Relaxed point defects in Cu2Te3 (C2/m)

Each is one defect in a periodic cell, named by the atoms that it adds and removes. Nearby atoms may have rearranged, and its site needn't be the most stable one. Unless it was free, the lattice is the bulk crystal's, which may come from another functional.

One Te vacancy (Cu32Te47), relaxed in r2SCAN+rVV10:
79
Lattice="-2.0759 0 15.9657 5.2447 -7.8484 15.9579 5.2447 7.8484 15.9579" pbc="T T T"
Cu -0.001 0 2.592
Cu 0.255 0 7.675
Cu 1.381 -2.279 8.315
Cu 1.381 2.279 8.315
Te 2.646 0 8.855
Te 2.988 -4.049 9.616
Te 2.988 4.049 9.616
Te 3.765 -1.957 12.142
Te 3.765 1.957 12.142
Te 0.172 0 12.159
Cu 1.559 -2.05 13.424
Cu 1.559 2.05 13.424
Te 3.124 -3.941 14.88
Te 3.114 0 14.861
Te 3.124 3.941 14.88
Te 3.704 -1.945 17.03
Te 3.704 1.945 17.03
Te 3.738 -5.871 17.113
Te 0.063 0 17.142
Te 3.738 5.871 17.113
Cu 1.592 -2.027 18.52
Cu 5.281 0 18.535
Cu 1.592 2.027 18.52
Cu 5.326 -4.032 18.628
Cu 5.326 4.032 18.628
Te 3.029 0 19.742
Te 3.04 -3.934 19.782
Te 3.04 3.934 19.782
Te -0.555 -1.924 19.924
Te -0.555 1.924 19.924
Te 3.719 -1.893 22.113
Te 3.719 1.893 22.113
Te 3.987 -5.904 22.496
Te 3.987 5.904 22.496
Cu 5.257 -3.642 23.341
Cu 5.257 3.642 23.341
Cu 5.263 0 23.376
Cu 1.649 -2.096 23.554
Cu 1.649 2.096 23.554
Cu 3.029 0 24.162
Cu 6.775 -1.827 24.432
Cu 6.775 1.827 24.432
Cu 3.188 -4.079 24.488
Cu 3.188 4.079 24.488
Te 4.471 -1.948 25.46
Te 4.471 1.948 25.46
Te 8.318 0 25.715
Te 4.645 -5.897 25.833
Te 4.645 5.897 25.833
Te 5.365 -3.876 28.073
Te 9.026 -1.967 28.06
Te 5.343 0 28.075
Te 9.026 1.967 28.06
Te 5.365 3.876 28.073
Cu 3.13 -3.873 29.326
Cu 6.814 -1.895 29.339
Cu 3.122 0 29.313
Cu 6.814 1.895 29.339
Cu 3.13 3.873 29.326
Te 4.673 -5.856 30.827
Te 4.711 -1.944 30.831
Te 8.372 0 30.805
Te 4.711 1.944 30.831
Te 4.673 5.856 30.827
Te 5.283 -3.904 33.013
Te 5.325 0 33.029
Te 5.283 3.904 33.013
Cu 6.874 -1.909 34.54
Cu 6.874 1.909 34.54
Te 4.612 -1.953 35.703
Te 4.612 1.953 35.703
Te 8.319 0 35.836
Te 5.425 -3.995 38.189
Te 5.425 3.995 38.189
Te 5.477 0 38.331
Cu 6.916 -1.934 39.502
Cu 6.916 1.934 39.502
Cu 8.479 0 40.47
Cu 8.412 0 45.312

One Cu vacancy (Cu31Te48), relaxed in r2SCAN+rVV10:
79
Lattice="-2.0759 0 15.9657 5.2447 -7.8484 15.9579 5.2447 7.8484 15.9579" pbc="T T T"
Cu 0.047 0 2.61
Te 2.021 0 6.486
Cu 1.581 -1.98 8.45
Cu 1.581 1.98 8.45
Te 2.955 0 9.632
Te 3 -3.92 9.72
Te 3 3.92 9.72
Te 3.759 -1.959 12.115
Te 0.089 0 12.097
Te 3.759 1.959 12.115
Cu 1.533 -1.932 13.358
Cu 1.533 1.932 13.358
Te 3.124 -3.915 14.89
Te 3.11 0 14.851
Te 3.124 3.915 14.89
Te 3.715 -5.879 17.069
Te 3.728 -1.967 17.078
Te 0.053 0 17.055
Te 3.728 1.967 17.078
Te 3.715 5.879 17.069
Cu 5.274 -3.966 18.563
Cu 1.629 -1.975 18.573
Cu 5.283 0 18.562
Cu 1.629 1.975 18.573
Cu 5.274 3.966 18.563
Te -0.59 -1.945 19.831
Te 3.049 0 19.801
Te -0.59 1.945 19.831
Te 3.069 -3.938 19.855
Te 3.069 3.938 19.855
Te 3.811 -5.952 22.276
Te 3.859 -2.006 22.31
Te 3.859 2.006 22.31
Te 3.811 5.952 22.276
Cu 1.618 -1.87 23.362
Cu 1.618 1.87 23.362
Cu 5.266 -3.995 23.493
Cu 5.293 0 23.476
Cu 5.266 3.995 23.493
Cu 3.074 -3.83 24.41
Cu 3.116 0 24.45
Cu 3.074 3.83 24.41
Cu 6.787 -1.988 24.453
Cu 6.787 1.988 24.453
Te 4.568 -5.846 25.502
Te 4.568 5.846 25.502
Te 4.596 -1.925 25.648
Te 4.596 1.925 25.648
Te 5.342 0 28.018
Te 5.361 -3.918 28.082
Te 9.023 -1.966 28.052
Te 9.023 1.966 28.052
Te 5.361 3.918 28.082
Cu 3.124 -3.937 29.322
Cu 6.806 -1.971 29.329
Cu 3.155 0 29.344
Cu 6.806 1.971 29.329
Cu 3.124 3.937 29.322
Te 4.689 -5.895 30.821
Te 4.699 -1.967 30.817
Te 8.319 0 30.763
Te 4.699 1.967 30.817
Te 4.689 5.895 30.821
Te 5.298 0 33.014
Te 5.313 -3.947 33.051
Te 5.313 3.947 33.051
Cu 6.856 -1.973 34.517
Cu 6.856 1.973 34.517
Te 4.64 -1.968 35.789
Te 8.314 0 35.79
Te 4.64 1.968 35.789
Te 5.365 0 38.14
Te 5.417 -3.926 38.302
Te 5.417 3.926 38.302
Cu 6.852 -1.935 39.409
Cu 6.852 1.935 39.409
Cu 8.644 0 40.12
Te 6.307 0 41.36
Cu 8.382 0 45.299
